Relaxed surfaces of IrAl (Pm-3m)

Miller indices refer to the conventional cell with roughly a = 3.0 Å. A slab's termination, or an adsorbate's site, needn't be the most stable one. Unless it was free, the lattice is the bulk crystal's, which may come from another functional.

A (110) slab with Cl added as an adsorbate (Al16ClIr16), relaxed in RPBE with the first 16 atoms held:
33
Lattice="6.0622 4.2866 0 -6.0622 4.2866 0 0 0 20.7499" pbc="T T F"
Al -1.516 2.143 5.817
Al 1.516 2.143 5.817
Al -1.516 6.43 5.817
Al 1.516 6.43 5.817
Ir 0 0 6.002
Ir -3.031 4.287 6.002
Ir 0 4.287 6.002
Ir 3.031 4.287 6.002
Al -4.547 4.287 8.032
Al -1.516 4.287 8.032
Al 1.516 4.287 8.032
Al 4.547 4.287 8.032
Ir -3.031 2.143 8.098
Ir 0 2.143 8.098
Ir 3.031 2.143 8.098
Ir 0 6.43 8.098
Ir 0 0.016 10.19
Al -1.521 2.143 10.222
Al 1.521 2.143 10.222
Ir -3.033 4.291 10.151
Ir 0 4.256 10.163
Ir 3.033 4.291 10.151
Al -1.507 6.429 10.203
Al 1.507 6.429 10.203
Ir -3.005 6.446 12.232
Ir 0 6.438 12.233
Ir 3.005 6.446 12.232
Ir 0 2.259 12.273
Al -4.531 4.301 12.444
Al -1.529 4.322 12.436
Al 1.529 4.322 12.436
Al 4.531 4.301 12.444
Cl 0 0.907 14.395

A (110) slab with Cl added as an adsorbate (Al16ClIr16), relaxed in RPBE with the first 16 atoms held:
33
Lattice="6.0622 4.2866 0 -6.0622 4.2866 0 0 0 20.7499" pbc="T T F"
Al -1.516 2.143 5.817
Al 1.516 2.143 5.817
Al -1.516 6.43 5.817
Al 1.516 6.43 5.817
Ir 0 0 6.002
Ir -3.031 4.287 6.002
Ir 0 4.287 6.002
Ir 3.031 4.287 6.002
Al -4.547 4.287 8.032
Al -1.516 4.287 8.032
Al 1.516 4.287 8.032
Al 4.547 4.287 8.032
Ir -3.031 2.143 8.098
Ir 0 2.143 8.098
Ir 3.031 2.143 8.098
Ir 0 6.43 8.098
Ir -0.006 0.026 10.173
Al -1.516 2.156 10.209
Al 1.512 2.157 10.224
Ir -3.042 4.289 10.156
Ir 0.011 4.289 10.156
Ir 3.037 4.313 10.173
Al -1.516 6.437 10.208
Al 1.519 6.444 10.224
Ir 3.019 2.197 12.244
Ir 0.012 6.484 12.244
Ir -2.987 2.267 12.275
Ir -0.044 2.267 12.275
Al 4.547 4.238 12.438
Al -4.547 4.346 12.411
Al 1.516 4.346 12.411
Al -1.516 4.414 12.388
Cl -1.516 1.403 14.342

A (110) slab with Cl added as an adsorbate (Al16ClIr16), relaxed in RPBE with the first 16 atoms held:
33
Lattice="6.0622 4.2866 0 -6.0622 4.2866 0 0 0 20.7499" pbc="T T F"
Al -1.516 2.143 5.817
Al 1.516 2.143 5.817
Al -1.516 6.43 5.817
Al 1.516 6.43 5.817
Ir 0 0 6.002
Ir -3.031 4.287 6.002
Ir 0 4.287 6.002
Ir 3.031 4.287 6.002
Al -4.547 4.287 8.032
Al -1.516 4.287 8.032
Al 1.516 4.287 8.032
Al 4.547 4.287 8.032
Ir -3.031 2.143 8.098
Ir 0 2.143 8.098
Ir 3.031 2.143 8.098
Ir 0 6.43 8.098
Ir 0 0.037 10.163
Al -1.526 2.143 10.235
Al 1.526 2.143 10.235
Ir 0 4.249 10.163
Ir -3.031 4.287 10.153
Ir 3.031 4.287 10.153
Al -1.503 6.43 10.209
Al 1.503 6.43 10.209
Ir -2.998 6.43 12.242
Ir 0 6.43 12.237
Ir 2.998 6.43 12.242
Ir 0 2.143 12.333
Al -4.546 4.275 12.419
Al -1.517 4.298 12.419
Al 1.517 4.298 12.419
Al 4.546 4.275 12.419
Cl 0 2.143 14.733
